Relaxed structures from a DFT study of randomly placed interstitial O atoms in Ni2Si (Pnma); 3.1 per 100 lattice sites

They can include metastable forms, forms that only their symmetry keeps from distorting, and reference structures, such as a clean host or a free molecule. Many lattices were held, and may come from another functional. Learned potentials proposed many of the starting structures, and made any amorphous part.

A periodic cell (128 Ni, 6 O and 64 Si atoms), relaxed in PBEsol with the lattice free:
198
Lattice="-9.9979 -3.6642 -7.2047 -9.9044 3.7277 7.0413 -0.0949 11.0929 -7.126" pbc="T T T"
Ni -9.892 6.519 -12.848
Si -8.655 8.347 -11.582
Ni -10.989 4.663 -11.349
Ni -10.932 8.397 -11.24
Ni -9.175 2.768 -10.363
Ni -9.26 6.521 -10.366
Si -11.557 6.525 -10.106
Si -6.499 6.508 -9.933
Ni -12.814 4.653 -9.368
Ni -7.822 4.71 -9.316
Ni -12.78 8.435 -9.348
Ni -7.78 8.373 -9.33
Ni -10.325 4.537 -9.056
Ni -15.307 8.244 -9.038
Ni -10.252 0.939 -8.688
Ni -10.256 8.349 -8.75
Ni -5.29 8.334 -8.651
Si -13.836 10.251 -8.157
Si -8.834 6.546 -8.149
Si -9.117 2.861 -8.014
Si -14.086 6.564 -8.038
Si -9.014 10.2 -8.029
Si -4.019 10.175 -7.969
Si -4.055 6.471 -7.944
Ni -11.883 6.589 -7.879
Ni -6.931 2.799 -7.694
Ni -16.917 10.274 -7.746
Ni -11.6 2.83 -7.644
Ni -6.646 6.48 -7.598
Ni -11.615 10.212 -7.637
Ni -6.73 10.184 -7.623
Ni -1.721 10.175 -7.567
O -10.104 5.623 -7.372
O -15.094 9.321 -7.3
O -14.976 3.764 -7.25
Ni -18.408 8.374 -6.861
Ni -13.34 1.021 -6.808
Ni -8.42 0.968 -6.788
Ni -13.169 4.733 -6.782
Ni -8.403 8.347 -6.814
Ni -13.166 8.414 -6.757
Ni -8.144 4.657 -6.672
Ni -3.424 8.334 -6.749
Si -10.936 8.324 -6.465
Si -11.049 -2.715 -6.404
Si -11.037 0.983 -6.383
Si -5.953 4.59 -6.365
Si -16.19 4.732 -6.373
Si -6.098 8.344 -6.401
Si -11.059 4.625 -6.317
Si -16.206 8.347 -6.342
Si -6.237 0.873 -6.236
Ni -14.774 6.538 -5.783
Ni -9.786 -0.873 -5.723
Ni -9.732 2.824 -5.728
Ni -4.82 6.507 -5.683
Ni -9.796 10.207 -5.73
Ni -4.853 10.187 -5.728
Ni -14.714 2.684 -5.481
Ni -9.67 6.619 -5.51
Ni -14.75 10.352 -5.505
Ni -12.178 6.64 -5.422
Ni -4.736 2.906 -5.338
Ni -17.322 6.551 -5.189
Ni -17.288 10.205 -5.165
Ni -7.302 -0.924 -5.056
Ni -12.262 -0.847 -5.118
Ni -7.242 2.738 -5.085
Ni -12.217 2.837 -5.097
Ni -7.248 6.535 -5.1
Ni -2.377 6.464 -5.085
Ni -12.256 10.227 -5.104
Ni -7.339 10.185 -5.132
Ni -2.381 10.216 -5.122
Si -13.662 4.634 -4.568
Si -8.554 0.939 -4.456
Si -13.497 0.971 -4.458
Si -18.603 8.388 -4.53
Si -13.544 8.355 -4.473
Si -8.575 8.357 -4.459
Si -8.577 12.029 -4.463
Si -8.363 4.634 -4.394
Si -3.54 4.612 -4.36
Si -3.594 8.341 -4.444
Si -13.571 12.037 -4.441
Si -3.603 12.059 -4.426
Ni -10.561 4.634 -4.18
Ni -15.879 4.689 -4.171
Ni -15.822 0.932 -4.096
Ni -10.822 0.978 -4.075
Ni -10.893 8.348 -4.071
Ni -15.854 8.393 -4.13
Ni -5.882 8.365 -4.135
Ni -10.84 12.042 -4.065
Ni -5.906 12.035 -4.149
Ni -15.879 12.092 -4.111
Ni -5.843 0.933 -4.011
Ni -5.891 4.676 -4.012
O -12.56 5.615 -3.635
Ni -14.129 -0.866 -3.255
Ni -9.12 -0.886 -3.208
Ni -14.023 2.8 -3.173
Ni -9.069 2.758 -3.199
Ni -9.096 6.474 -3.174
Ni -4.192 6.485 -3.207
Ni -14.392 6.567 -3.23
Ni -14.118 10.19 -3.169
Ni -9.193 10.181 -3.221
Ni -4.137 10.204 -3.244
Ni -4.146 -0.938 -3.128
Ni -4.129 2.782 -3.032
Si -16.375 2.798 -2.894
Si -11.418 2.837 -2.865
Si -16.579 6.528 -2.915
Si -6.498 10.207 -2.887
Si -11.38 -0.863 -2.839
Si -6.416 -0.896 -2.788
Si -6.434 2.796 -2.81
Si -11.317 6.514 -2.758
Si -6.471 6.524 -2.822
Si -1.52 6.492 -2.814
Si -11.468 10.191 -2.833
Si -1.448 2.765 -2.732
Ni -7.675 0.936 -2.155
Ni -17.644 0.98 -2.216
Ni -12.639 0.976 -2.18
Ni -17.707 4.626 -2.24
Ni -12.72 8.339 -2.216
Ni -7.761 8.38 -2.196
Ni -12.706 12.047 -2.192
Ni -7.791 12.023 -2.18
Ni -2.689 0.906 -2.088
Ni -7.695 4.628 -2.102
Ni -2.713 4.618 -2.106
Ni -12.761 4.525 -1.868
Ni -15.266 4.527 -1.832
Ni -10.254 4.509 -1.808
Ni -5.295 8.49 -1.818
Ni -15.152 0.947 -1.579
Ni -10.155 0.955 -1.562
Ni -15.233 8.342 -1.604
Ni -10.246 12 -1.572
Ni -5.181 0.921 -1.518
Ni -5.197 4.677 -1.531
Ni -10.244 8.347 -1.531
Si -13.924 6.547 -1.039
Si -3.804 6.47 -0.989
Si -8.887 6.564 -0.981
Si -18.867 2.836 -0.938
Si -8.898 2.806 -0.867
Si -8.942 10.19 -0.911
Si -9.104 13.892 -0.881
Si -13.926 2.813 -0.833
Si -3.956 2.802 -0.786
Ni -16.571 2.805 -0.534
Ni -11.542 2.769 -0.477
Ni -6.573 2.774 -0.5
Ni -11.819 6.527 -0.538
Ni -6.787 6.453 -0.521
Ni -11.679 10.165 -0.524
Ni -6.641 10.202 -0.499
Ni -1.668 2.8 -0.417
O -9.881 5.529 -0.006
O -14.932 5.563 -0.007
Ni -13.282 0.944 0.336
Ni -8.294 0.945 0.344
Ni -18.297 0.997 0.291
Ni -13.379 8.348 0.326
Ni -8.388 8.348 0.349
Ni -3.331 0.935 0.388
Ni -8.071 4.545 0.465
Ni -13.125 4.589 0.514
Si -15.986 0.948 0.687
Si -6.003 0.936 0.716
Si -5.882 4.632 0.745
Si -11.061 8.324 0.744
Si -11.037 12.032 0.65
Si -10.984 0.946 0.76
Si -11.018 4.56 0.891
Ni -14.717 2.808 1.403
Ni -9.69 2.776 1.42
Ni -4.729 2.774 1.446
Ni -9.798 10.185 1.376
Ni -9.708 6.66 1.696
Ni -7.218 2.758 2.026
Ni -7.212 6.484 2.043
Ni -12.204 2.749 2.072
Ni -12.161 6.456 2.058
Si -8.444 4.63 2.73
Si -8.513 8.321 2.708
Si -13.469 4.649 2.754
Ni -10.717 4.628 3.105
Ni -10.845 8.383 3.073
Ni -9.066 2.782 3.933
Ni -9.073 6.463 4.004
Si -11.346 2.786 4.309
Si -6.425 2.766 4.302
Ni -10.145 4.678 5.595

A periodic cell (128 Ni, 6 O and 64 Si atoms), relaxed in PBEsol with the lattice free:
198
Lattice="5.0234 -11.1291 -0.0211 9.9164 7.362 -0.0288 -0.0463 0.0064 14.2388" pbc="T T T"
Ni 6.639 -2.806 0.414
Ni 11.606 -2.817 0.371
Ni 6.551 0.933 0.408
Ni 11.559 0.888 0.388
Ni 6.604 4.597 0.407
Ni 6.613 -6.503 0.506
Ni 1.583 -2.792 0.523
Ni 1.624 0.923 0.546
Si 8.925 -2.811 0.743
Si 13.884 -2.829 0.739
Si 8.892 0.871 0.734
Si 3.915 -6.502 0.829
Si 8.899 -6.517 0.791
Si 3.891 -2.804 0.827
Si 3.947 0.898 0.835
Si 8.887 4.575 0.753
Ni 5.176 -4.655 1.44
Ni 10.189 -4.687 1.38
Ni 10.192 -0.975 1.394
Ni 5.193 -8.345 1.475
Ni 5.189 -0.976 1.493
Ni 10.109 2.701 1.458
Ni 5.155 2.783 1.47
Ni 10.092 6.448 1.469
Ni 7.699 -0.813 1.764
Ni 12.65 -4.71 1.983
Ni 12.648 -0.925 2.013
Ni 7.632 2.709 2.031
Ni 7.681 -8.344 2.097
Ni 2.697 -4.651 2.103
Ni 7.688 -4.621 2.052
Ni 2.662 -0.936 2.079
Si 6.274 -2.829 2.633
Si 11.531 -2.832 2.678
Si 6.386 0.855 2.734
Si 11.343 0.867 2.677
Si 6.392 4.572 2.701
Si 6.438 -6.488 2.761
Si 1.423 -2.824 2.781
Si 1.398 0.924 2.794
Ni 9.352 -2.865 2.998
Ni 14.014 -2.828 3.01
Ni 9.02 4.575 3.018
Ni 4.158 -6.487 3.121
Ni 9.134 -6.496 3.072
Ni 4.069 -2.783 3.132
Ni 4.075 0.925 3.117
Ni 9.054 0.857 3.083
O 7.495 -1.898 3.502
Ni 10.841 -4.705 3.903
Ni 10.819 -0.971 3.914
Ni 5.828 2.72 3.944
Ni 10.767 2.672 3.934
Ni 5.798 -8.351 3.964
Ni 5.846 -4.634 3.965
Ni 0.854 -0.982 3.951
Ni 5.579 -0.912 4.028
Si 8.567 -8.344 4.308
Si 3.558 -4.656 4.339
Si 13.443 -4.705 4.255
Si 8.524 -4.631 4.27
Si 13.433 -0.978 4.29
Si 8.431 2.72 4.291
Si 3.392 -0.925 4.356
Si 8.62 -0.926 4.438
Ni 7.279 -6.493 4.972
Ni 2.254 -2.824 5.038
Ni 12.176 -2.815 4.963
Ni 7.22 0.848 4.994
Ni 12.189 0.886 4.973
Ni 2.236 0.981 5.016
Ni 7.194 4.598 4.979
Ni 4.771 -10.416 5.345
Ni 7.21 -2.966 5.276
Ni 9.676 4.411 5.327
Ni 9.772 -6.59 5.536
Ni 9.689 -2.791 5.541
Ni 4.786 -6.546 5.622
Ni 4.744 -2.805 5.603
Ni 4.751 0.913 5.61
Ni 9.688 0.969 5.599
Si 6.157 -8.346 6.192
Si 10.86 -4.669 6.218
Si 1.214 -0.932 6.195
Si 10.822 -0.927 6.246
Si 6.022 -4.659 6.314
Si 5.998 -0.942 6.292
Si 6.025 2.738 6.255
Si 11.003 2.778 6.289
Ni 8.381 -8.385 6.597
Ni 3.405 -4.685 6.6
Ni 8.413 -4.734 6.569
Ni 13.037 -4.559 6.594
Ni 13.007 -0.917 6.571
Ni 8.3 -0.953 6.675
Ni 3.424 -0.949 6.691
Ni 8.291 2.778 6.65
O 4.927 -9.318 7.038
O 9.8 5.613 7.023
Ni 6.605 -6.519 7.481
Ni 11.452 -2.78 7.467
Ni 6.646 0.904 7.51
Ni 11.467 0.889 7.487
Ni 6.549 4.619 7.48
Ni 1.92 -2.803 7.574
Ni 6.55 -2.758 7.579
Ni 1.821 0.854 7.6
Si 8.92 -2.837 7.839
Si 3.92 -6.535 7.886
Si 8.972 -6.535 7.857
Si 4.096 -2.81 7.904
Si 4.023 0.919 7.914
Si 8.941 0.922 7.894
Si 13.644 -2.819 8.006
Si 8.741 4.588 7.988
Ni 5.242 2.75 8.546
Ni 10.171 2.835 8.543
Ni 5.239 -4.695 8.596
Ni 10.197 -4.682 8.557
Ni 10.117 -0.971 8.583
Ni 5.231 -0.902 8.599
Ni 10.117 6.641 8.813
Ni 5.219 -8.283 8.863
Ni 7.753 -8.185 8.933
Ni 2.75 -4.776 8.919
Ni 7.722 -4.554 8.86
Ni 12.598 -0.949 9.124
Ni 7.703 2.71 9.147
Ni 12.665 -4.685 9.185
Ni 7.697 -0.993 9.154
Ni 2.751 -0.913 9.249
Si 1.32 -2.692 9.744
Si 6.255 -6.516 9.767
Si 11.355 -2.825 9.808
Si 6.557 0.851 9.848
Si 11.344 0.921 9.84
Si 6.499 4.573 9.829
Si 6.549 -2.856 9.901
Si 1.324 0.955 9.87
Ni 9.355 -6.632 10.196
Ni 9.065 -2.871 10.22
Ni 4.342 -2.717 10.189
Ni 4.381 0.855 10.212
Ni 9.045 0.859 10.225
Ni 9.04 4.615 10.25
Ni 4.006 -6.429 10.277
Ni 14.007 -2.772 10.265
O 7.547 -5.677 10.635
O 2.442 -3.666 10.686
O 2.602 1.854 10.668
Ni 10.83 -4.692 11.051
Ni 5.89 -0.986 11.128
Ni 10.763 -0.978 11.055
Ni 5.908 2.711 11.077
Ni 10.508 2.696 11.128
Ni 5.636 -4.635 11.162
Ni 0.896 -0.912 11.177
Ni 5.58 -8.243 11.254
Si 8.458 -1.003 11.425
Si 13.281 -0.936 11.447
Si 13.516 -4.668 11.471
Si 3.557 -0.925 11.502
Si 8.334 2.731 11.468
Si 8.729 -8.342 11.641
Si 8.641 -4.661 11.579
Si 3.528 -4.645 11.647
Ni 12.19 -2.853 12.111
Ni 12.114 0.923 12.135
Ni 7.234 -2.886 12.165
Ni 7.217 0.849 12.184
Ni 7.196 4.625 12.163
Ni 7.212 -6.687 12.418
Ni 2.227 -2.611 12.467
Ni 2.211 0.78 12.463
Ni 9.731 -2.809 12.728
Ni 9.675 0.869 12.741
Ni 4.75 -10.195 12.775
Ni 4.695 -6.474 12.846
Ni 9.725 -6.477 12.791
Ni 4.723 -2.822 12.8
Ni 4.728 0.914 12.769
Ni 9.653 4.599 12.753
Si 6.014 -4.667 13.448
Si 11.01 -4.658 13.381
Si 5.97 -0.955 13.449
Si 10.955 -0.956 13.373
Si 10.885 2.748 13.419
Si 5.972 2.771 13.415
Si 6.004 -8.37 13.501
Si 0.99 -0.912 13.525
Ni 8.282 -0.987 13.687
Ni 8.281 -4.667 13.796
Ni 13.273 -4.681 13.763
Ni 13.223 -0.977 13.759
Ni 8.255 2.733 13.779
Ni 8.322 -8.404 13.857
Ni 3.239 -4.628 13.856
Ni 3.376 -0.933 13.872

A periodic cell (128 Ni, 6 O and 64 Si atoms), relaxed in PBEsol with the lattice free:
198
Lattice="-9.9336 -7.4071 -0.0012 -9.9338 7.4073 0.0065 0.0037 -0.0073 -14.2369" pbc="T T T"
O -9.85 -3.71 -14.186
Ni -13.342 -2.783 -13.83
Ni -13.239 0.901 -13.809
Ni -3.344 0.917 -13.804
Ni -18.234 0.953 -13.829
Ni -8.29 4.633 -13.816
Ni -8.052 -2.746 -13.734
Ni -8.359 0.907 -13.692
Ni -13.361 4.579 -13.72
Si -10.973 -6.452 -13.459
Si -10.985 4.626 -13.459
Si -11.135 -2.787 -13.381
Si -5.869 -2.794 -13.391
Si -15.943 -2.746 -13.427
Si -15.958 0.909 -13.412
Si -10.955 0.888 -13.435
Si -6.054 0.948 -13.405
Ni -9.746 -0.996 -12.756
Ni -14.681 -0.917 -12.778
Ni -9.683 6.488 -12.809
Ni -4.762 -0.874 -12.721
Ni -14.677 2.691 -12.73
Ni -9.748 2.798 -12.742
Ni -4.779 2.805 -12.737
Ni -9.661 -4.769 -12.491
Ni -2.236 -1.069 -12.423
Ni -12.196 -4.673 -12.18
Ni -17.149 -0.964 -12.181
Ni -12.233 -0.912 -12.166
Ni -12.227 2.803 -12.154
Ni -7.173 -4.629 -12.14
Ni -7.262 -0.927 -12.132
Ni -7.263 2.771 -12.12
Si -3.667 0.949 -11.587
Si -13.452 -2.793 -11.504
Si -8.493 -2.827 -11.46
Si -18.284 0.901 -11.485
Si -13.46 0.934 -11.496
Si -8.518 4.617 -11.524
Si -8.536 0.922 -11.439
Si -13.471 4.657 -11.429
Ni -10.821 -2.791 -11.183
Ni -10.838 0.926 -11.172
Ni -10.561 -6.512 -11.133
Ni -15.732 -2.783 -11.125
Ni -5.842 -2.799 -11.092
Ni -15.748 0.895 -11.102
Ni -5.864 0.931 -11.095
Ni -10.802 4.642 -11.118
O -2.512 -0.009 -10.66
Ni -9.07 -0.985 -10.285
Ni -14.056 -0.937 -10.272
Ni -9.146 2.787 -10.256
Ni -4.077 2.755 -10.26
Ni -9.021 6.452 -10.277
Ni -8.966 -4.696 -10.187
Ni -4.367 -0.972 -10.169
Ni -14.072 2.786 -10.246
Si -11.339 -4.661 -9.93
Si -6.424 -4.661 -9.856
Si -16.336 -0.95 -9.878
Si -11.411 -0.943 -9.918
Si -6.554 -0.926 -9.904
Si -11.422 2.782 -9.898
Si -6.354 2.794 -9.863
Si -11.226 6.432 -9.793
Ni -12.645 -2.779 -9.232
Ni -7.659 -2.799 -9.167
Ni -17.573 0.865 -9.165
Ni -12.678 0.944 -9.241
Ni -7.681 1.008 -9.222
Ni -7.663 4.628 -9.245
Ni -12.646 4.673 -9.214
Ni -10.164 -2.935 -8.885
Ni -10.163 0.712 -8.862
Ni -2.682 1.097 -8.933
Ni -10.118 -6.507 -8.606
Ni -15.12 -2.809 -8.629
Ni -5.179 -2.8 -8.612
Ni -15.146 0.907 -8.62
Ni -5.179 0.949 -8.612
Ni -10.148 4.561 -8.583
Si -13.977 -0.927 -7.951
Si -8.696 -0.921 -8.039
Si -8.769 2.781 -8.023
Si -8.892 -4.631 -7.897
Si -3.913 -0.898 -7.903
Si -13.993 2.771 -7.93
Si -3.916 2.8 -7.921
Si -8.868 6.451 -7.95
Ni -16.516 -0.956 -7.551
Ni -6.476 -0.946 -7.606
Ni -1.61 -0.934 -7.613
Ni -11.791 -0.824 -7.595
Ni -11.81 2.836 -7.611
Ni -6.554 -4.669 -7.535
Ni -11.511 -4.583 -7.538
Ni -6.562 2.785 -7.54
O -10.012 1.825 -7.167
O -9.953 -1.793 -7.142
Ni -8.07 -2.887 -6.662
Ni -13.296 -2.751 -6.72
Ni -8.055 0.846 -6.672
Ni -18.212 0.921 -6.701
Ni -13.365 0.941 -6.696
Ni -13.279 4.638 -6.699
Ni -8.288 4.596 -6.714
Ni -3.358 0.981 -6.629
Si -10.936 -6.471 -6.359
Si -15.942 -2.776 -6.293
Si -5.871 -2.797 -6.317
Si -15.94 0.9 -6.295
Si -5.859 0.931 -6.322
Si -10.963 4.611 -6.324
Si -11.094 -2.789 -6.244
Si -11.174 0.927 -6.172
Ni -9.712 -4.609 -5.652
Ni -9.66 6.473 -5.692
Ni -14.695 -0.933 -5.625
Ni -4.669 -0.932 -5.612
Ni -14.688 2.735 -5.595
Ni -4.72 2.855 -5.631
Ni -9.686 -0.725 -5.399
Ni -9.627 2.917 -5.407
Ni -7.168 -1.097 -5.283
Ni -2.18 -0.813 -5.308
Ni -17.147 -0.905 -5.056
Ni -12.191 -4.63 -5.039
Ni -7.23 -4.643 -4.994
Ni -12.228 -0.955 -5.041
Ni -7.156 2.723 -5.027
Ni -12.171 2.827 -5.014
Si -13.587 4.604 -4.466
Si -13.484 -2.784 -4.383
Si -18.435 0.936 -4.404
Si -13.444 0.953 -4.354
Si -8.587 0.989 -4.436
Si -8.324 4.606 -4.352
Si -8.494 -2.739 -4.337
Si -3.371 0.904 -4.314
Ni -10.789 -6.491 -4.002
Ni -15.765 -2.776 -3.973
Ni -10.796 -2.763 -4.049
Ni -5.857 -2.766 -3.954
Ni -15.734 0.93 -3.979
Ni -5.561 1.015 -4.037
Ni -10.527 4.645 -4.005
Ni -10.833 0.97 -3.926
O -7.345 0.063 -3.582
O -2.505 -1.849 -3.516
Ni -9.123 -4.626 -3.166
Ni -8.999 6.491 -3.161
Ni -14.05 -0.904 -3.144
Ni -14.027 2.813 -3.11
Ni -4.087 2.782 -3.11
Ni -9.287 -0.908 -3.009
Ni -4.289 -0.893 -3.046
Ni -9.003 2.755 -3.04
Si -11.406 -4.629 -2.777
Si -16.34 -0.921 -2.754
Si -11.506 -0.926 -2.766
Si -6.38 -4.628 -2.734
Si -1.268 -0.885 -2.672
Si -11.332 2.832 -2.728
Si -6.397 2.764 -2.725
Si -6.394 -0.985 -2.572
Ni -12.699 -2.782 -2.107
Ni -7.712 -2.788 -2.077
Ni -17.593 0.916 -2.121
Ni -2.7 0.874 -2.067
Ni -12.637 0.965 -2.07
Ni -7.644 4.638 -2.047
Ni -7.691 1.059 -1.756
Ni -12.64 4.481 -1.769
Ni -10.244 -2.691 -1.705
Ni -10.145 -6.402 -1.472
Ni -15.137 -2.725 -1.494
Ni -15.111 0.935 -1.48
Ni -10.121 4.638 -1.469
Ni -5.207 -2.791 -1.438
Ni -10.177 0.913 -1.442
Ni -5.204 0.885 -1.427
Si -8.744 -4.646 -0.946
Si -13.864 -0.908 -0.828
Si -13.866 2.75 -0.77
Si -4.097 2.778 -0.797
Si -8.881 6.51 -0.83
Si -8.908 -0.95 -0.743
Si -3.901 -0.947 -0.747
Si -8.917 2.772 -0.733
Ni -11.835 -4.661 -0.519
Ni -1.591 -0.909 -0.483
Ni -6.559 -4.637 -0.416
Ni -11.582 -0.958 -0.431
Ni -16.54 -0.898 -0.443
Ni -6.612 -0.906 -0.356
Ni -11.536 2.747 -0.386
Ni -6.57 2.825 -0.384
